Relaxed structures: P4/mbm Mo3B2(201) on Fm-3m MgO(100)

1 cell of Mo3B2(201) on 6 of MgO(100), with [010] along [011]; the film is strained by +2.1% and −1.5% in the plane and +0.0% along its normal. The learned potential PET-MAD placed the film on the substrate, for up to three pairs of terminations. DFT then relaxed up to 6 Å on each side of the interface, with the rest of the substrate held and the rest of the film rigid, and the same atoms of each slab alone.

The strained slab of P4/mbm Mo3B2(201) alone (24 B and 36 Mo atoms), relaxed in r2SCAN+rVV10:
60
Lattice="5.9181 0 0 0 8.8772 0 0 0 25.6" pbc="T T F"
B 2.537 0.006 7.011
B 4.095 4.445 7.011
Mo 2.981 2.35 7.258
Mo 3.652 6.788 7.258
Mo 4.794 0.381 7.396
Mo 1.838 4.819 7.396
B 1.17 0.92 7.624
B 5.463 5.359 7.623
Mo 5.761 2.986 7.782
Mo 0.872 7.424 7.782
B 4.154 2.067 9.112
B 2.479 6.506 9.112
Mo 2.898 0.025 9.305
Mo 3.735 4.464 9.305
Mo 1.838 2.521 9.511
Mo 4.795 6.96 9.511
Mo 5.812 0.646 9.862
Mo 0.821 5.085 9.862
B 5.459 3.019 10.034
B 1.174 7.458 10.034
B 2.491 4.165 11.23
B 4.143 8.603 11.231
Mo 3.777 2.105 11.408
Mo 2.857 6.544 11.408
Mo 1.836 0.202 11.735
Mo 4.797 4.641 11.735
Mo 0.816 2.737 12.051
Mo 5.817 7.175 12.051
B 5.465 0.657 12.205
B 1.169 5.094 12.204
B 2.507 1.829 13.402
B 4.128 6.269 13.402
Mo 2.859 4.186 13.557
Mo 3.772 8.623 13.557
Mo 4.798 2.288 13.875
Mo 1.835 6.726 13.875
Mo 0.824 0.394 14.205
Mo 5.808 4.831 14.204
B 1.185 2.762 14.375
B 5.449 7.202 14.375
B 4.122 3.913 15.577
B 2.51 8.352 15.577
Mo 2.866 1.845 15.746
Mo 3.767 6.284 15.747
Mo 1.829 4.397 16.095
Mo 4.803 8.834 16.098
Mo 5.837 2.457 16.331
Mo 0.796 6.897 16.332
B 1.195 0.421 16.502
B 5.436 4.86 16.502
Mo 3.834 3.935 17.825
Mo 2.797 8.375 17.825
B 4.121 1.579 17.963
B 2.506 6.016 17.959
Mo 1.811 2.084 18.195
Mo 4.818 6.522 18.195
Mo 0.012 0.133 18.368
Mo 0.7 4.57 18.367
B 5.509 2.488 18.611
B 1.122 6.927 18.61
